Relaxed surfaces of VCoSi (Pnma)

Miller indices refer to the conventional cell with roughly a = 5.9 Å, b = 3.5 Å, c = 6.8 Å. A slab's termination, or an adsorbate's site, needn't be the most stable one. Unless it was free, the lattice is the bulk crystal's, which may come from another functional.

A (210) slab (20 Co, 20 Si and 20 V atoms), relaxed in r2SCAN:
60
Lattice="6.7499 0 0 0 9.29 0 0 0 24.9781" pbc="T T F"
Si 2.547 2.098 7.16
Si 0.828 6.743 7.16
V 1.336 4.299 7.594
V 2.039 8.944 7.594
Co 0.41 1.624 7.861
Co 2.965 6.269 7.861
Co 3.727 3.819 8.05
Co 6.398 8.464 8.05
V 4.617 1.242 8.436
Si 5.94 3.417 8.443
V 5.508 5.887 8.436
Si 4.184 8.062 8.443
Si 0.8 0.283 9.622
Si 2.575 4.928 9.622
V 2.106 2.45 9.667
V 1.269 7.095 9.667
Co 0.405 4.455 10.108
Co 2.97 9.1 10.108
Co 6.312 2.018 10.274
Co 3.813 6.663 10.274
V 4.671 4.016 10.673
V 5.454 8.661 10.673
Si 4.146 1.559 10.857
Si 5.979 6.204 10.857
Si 0.807 3.078 11.824
Si 2.567 7.723 11.824
V 1.24 0.631 12.047
V 2.135 5.276 12.047
Co 2.958 2.623 12.404
Co 0.417 7.268 12.404
Co 3.792 0.141 12.575
Co 6.332 4.786 12.575
V 5.51 2.133 12.931
V 4.615 6.778 12.931
Si 4.182 4.331 13.154
Si 5.942 8.976 13.154
Si 2.604 1.205 14.121
Si 0.771 5.85 14.121
V 1.296 3.393 14.305
V 2.079 8.038 14.305
Co 0.438 0.746 14.704
Co 2.937 5.391 14.704
Co 3.78 2.954 14.87
Co 6.345 7.599 14.87
V 4.644 0.314 15.311
V 5.481 4.959 15.311
Si 5.95 2.481 15.356
Si 4.174 7.126 15.356
V 2.133 1.522 16.543
Si 2.565 3.992 16.535
V 1.242 6.167 16.543
Si 0.809 8.637 16.535
Co 0.352 3.591 16.928
Co 3.023 8.236 16.928
Co 6.34 1.14 17.117
Co 3.785 5.785 17.117
V 4.711 3.11 17.384
V 5.414 7.755 17.384
Si 4.202 0.666 17.818
Si 5.922 5.311 17.818

A (112) slab (20 Co, 20 Si and 20 V atoms), relaxed in r2SCAN:
60
Lattice="6.9122 0 0 -3.1963 9.1171 0 0 0 24.8532" pbc="T T F"
Si 2.081 2.202 7.276
Si -0.585 4.457 7.288
Co 0.785 6.254 7.309
V 4.02 3.719 7.813
Co 1.449 0.161 7.865
Co 4.051 1.153 7.908
V 2.606 8.349 7.892
V -0.279 2.118 8.212
Si 2.805 5.844 8.232
V -1.72 6.459 8.334
Si 0.146 8.173 8.285
Co 1.413 4.056 8.38
Co -0.913 4.239 9.561
Si 0.231 0.156 9.707
Si 4.655 2.444 9.736
V 2.268 1.719 9.778
V 0.867 6.258 9.844
Co 3.455 7.115 10.112
Co -1.085 8.169 10.182
V 1.498 9.071 10.324
V 3.38 4.523 10.373
Si 1.004 3.763 10.584
Co -0.362 1.996 10.814
Si -1.525 6.064 10.773
Co 4.124 2.136 11.84
Si 2.722 0.404 11.892
Si 2.072 7.169 11.883
V -1.036 4.074 12.197
V -2.863 8.717 12.154
Co 1.598 5.054 12.365
Co 3.975 6.123 12.489
V 1.524 2.46 12.699
V -0.303 7.103 12.656
Si 6.047 1.655 12.961
Si 3.501 4.008 12.971
Co 1.448 9.041 13.013
Co 2.219 0.064 14.039
Si 0.186 5.113 14.081
Si -2.343 7.414 14.269
V 4.075 2.106 14.529
V 2.192 6.654 14.481
Co -0.254 3.008 14.672
Co 2.118 4.062 14.742
V 4.706 4.919 15.01
V 6.501 0.341 15.076
Si 1.626 1.904 15.146
Si 0.917 8.733 15.117
Co -0.427 6.938 15.293
V 0.381 4.719 16.52
Co 4.16 7.121 16.474
Si 5.427 3.004 16.568
Si 2.768 5.333 16.622
V -1.061 9.059 16.641
Co 4.718 0.907 16.946
Co 0.408 1.899 16.989
V 2.967 2.829 16.962
V 1.553 7.458 17.04
Co 4.788 4.923 17.545
Si -0.754 6.72 17.566
Si 3.493 8.975 17.578

A (101) slab (12 Co, 12 Si and 12 V atoms), relaxed in r2SCAN:
36
Lattice="3.5836 0 0 0 8.972 0 0 0 26.5806" pbc="T T F"
Si 0.896 6.71 7.196
V 2.688 8.518 7.493
V 0.896 4.187 7.651
Co 2.688 2.329 7.938
Si 0.896 1.079 8.287
Co 2.688 6.166 8.419
Co 0.896 7.903 9.175
Si 2.688 4.085 9.385
Co 0.896 2.81 9.777
V 2.688 0.852 10.134
V 0.896 5.514 10.379
Si 2.688 7.323 10.39
Si 0.896 1.641 11.723
V 2.688 3.467 11.802
V 0.896 8.124 11.967
Co 2.688 6.19 12.372
Si 0.896 4.92 12.802
Co 2.688 1.077 12.929
Co 0.896 2.817 13.652
Si 2.688 7.946 13.778
Co 0.896 6.675 14.209
V 2.688 4.742 14.613
V 0.896 0.426 14.779
Si 2.688 2.253 14.858
Si 0.896 5.543 16.191
V 2.688 7.351 16.201
V 0.896 3.042 16.447
Co 2.688 1.084 16.804
Si 0.896 8.781 17.196
Co 2.688 4.963 17.406
Co 0.896 6.7 18.162
Si 2.688 2.815 18.294
Co 0.896 1.564 18.643
V 2.688 8.679 18.93
V 0.896 4.348 19.088
Si 2.688 6.156 19.385

A (013) slab (24 Co, 24 Si and 24 V atoms), relaxed in r2SCAN:
72
Lattice="5.9107 0 0 0 12.6941 0 0 0 24.8428" pbc="T T F"
Si 1.509 1.844 7.365
Si 1.449 8.189 7.363
V 0.168 6.038 7.463
V 2.788 12.385 7.464
Co 2.03 4.037 7.607
Co 0.925 10.382 7.608
Si 4.329 4.272 7.718
Si 4.536 10.619 7.718
Co 3.775 2.065 7.765
Co 5.094 8.413 7.764
V 5.809 0.062 8.127
V 3.056 6.408 8.127
V 0.106 2.944 9.137
V 2.849 9.291 9.136
Co 2.111 1.007 9.448
Si 1.347 5.179 9.424
Co 0.843 7.354 9.447
Si 1.608 11.526 9.424
Co 5.038 5.374 9.685
Co 3.828 11.722 9.686
Si 4.328 1.214 9.77
V 3.088 3.462 9.844
Si 4.538 7.561 9.769
V 5.777 9.809 9.844
V 2.831 6.264 11.093
V 0.125 12.611 11.094
Si 1.378 2.142 11.256
Si 1.577 8.488 11.254
Co 0.83 4.288 11.36
Co 2.125 10.634 11.36
Co 5.058 2.332 11.591
Co 3.807 8.679 11.59
Si 4.518 4.494 11.672
Si 4.348 10.841 11.673
V 3.087 0.377 11.839
V 5.779 6.724 11.838
V 2.823 3.212 13.005
V 0.132 9.559 13.004
Si 1.562 5.442 13.171
Si 1.393 11.789 13.17
Co 0.852 1.257 13.253
Co 2.103 7.605 13.252
Co 3.785 5.649 13.483
Co 5.08 11.997 13.482
Si 4.532 1.448 13.589
Si 4.333 7.794 13.587
V 5.786 3.673 13.75
V 3.08 10.02 13.749
V 2.822 0.127 14.999
V 0.133 6.474 14.999
Si 1.583 2.376 15.074
Si 1.373 8.722 15.072
Co 2.083 4.562 15.158
Co 0.872 10.909 15.157
Co 3.799 2.582 15.396
Si 4.302 4.757 15.419
Co 5.067 8.929 15.395
Si 4.563 11.104 15.419
V 5.804 0.645 15.707
V 3.062 6.992 15.706
V 0.101 3.528 16.716
V 2.854 9.874 16.716
Co 2.138 1.524 17.078
Si 1.374 5.664 17.125
Co 0.82 7.871 17.078
Si 1.581 12.011 17.125
Co 4.985 5.899 17.236
Co 3.88 12.249 17.235
V 3.123 3.899 17.38
V 5.744 10.245 17.378
Si 4.404 1.747 17.48
Si 4.464 8.092 17.477
